Relaxed surfaces of Ta4C3ClS (R3m)

Miller indices refer to the conventional cell with roughly a = 3.2 Å, c = 42.6 Å. A slab's termination, or an adsorbate's site, needn't be the most stable one. Unless it was free, the lattice is the bulk crystal's, which may come from another functional.

A (0001) slab (3 C, 1 Cl, 1 S and 4 Ta atoms), relaxed in r2SCAN with the first 3 atoms held:
9
Lattice="3.188 0 0 -1.594 2.7608 0 0 0 25.91" pbc="T T F"
Ta 0 1.841 11.778
C 1.594 0.92 13.029
Ta 0 0 14.378
Cl 0 0 7.437
Ta 1.594 0.92 9.272
C 0 0 10.461
C 0 1.841 15.614
Ta 1.594 0.92 16.822
S 0 0 18.463
